Relaxed point defects in ScSnO2 (R-3m)

Each is one defect in a periodic cell, named by the atoms that it adds and removes. Nearby atoms may have rearranged, and its site needn't be the most stable one. Unless it was free, the lattice is the bulk crystal's, which may come from another functional.

One O vacancy (O23Sc12Sn12), relaxed in r2SCAN:
47
Lattice="9.613 5.5501 0 3.2043 7.4001 -6.6906 -11.2152 -6.4751 13.3811" pbc="T T T"
Sn 4.789 6.481 -3.388
Sn 9.624 9.25 -3.28
O 0.008 3.727 -0.996
O 3.218 3.674 -1.017
O 7.982 6.482 -0.991
O 4.744 6.511 -0.881
Sc -1.565 2.791 0.042
Sc 1.592 2.761 -0.019
Sc 3.205 5.406 -0.043
Sc 4.818 2.782 0.062
Sc 6.385 5.561 0.051
O 0.032 1.82 1.04
O 3.168 1.829 1.022
O 1.624 4.567 1.068
O 4.791 4.615 1.085
O 8.016 4.628 1.086
O 6.417 7.438 1.063
Sn -1.602 -0.925 3.304
Sn -0.004 1.831 3.303
Sn -3.239 1.866 3.311
Sn 3.229 1.864 3.283
Sn 1.622 4.602 3.387
Sn 4.812 4.635 3.411
O -4.779 -0.931 5.695
O -3.22 1.875 5.674
O 3.264 1.884 5.665
O 1.594 4.596 5.699
O 0 1.777 5.809
O -1.528 -0.882 5.854
Sc -1.726 0.998 6.648
Sc 1.741 1.005 6.592
Sc -6.376 -1.826 6.733
Sc -4.824 0.923 6.671
Sc -0.002 3.674 6.741
Sc -3.175 -1.833 6.777
O -6.419 0.042 7.73
O -4.79 -2.766 7.778
O -3.243 0.048 7.758
O -1.619 2.767 7.776
O 1.639 2.763 7.754
Sn -8.014 -2.813 10.002
Sn -0.046 -0.027 9.968
Sn -4.788 -2.764 10.087
Sn -3.214 0.028 10.077
O -9.638 -5.565 12.174
O -4.803 -2.773 12.404
Sc -1.635 -0.944 13.342
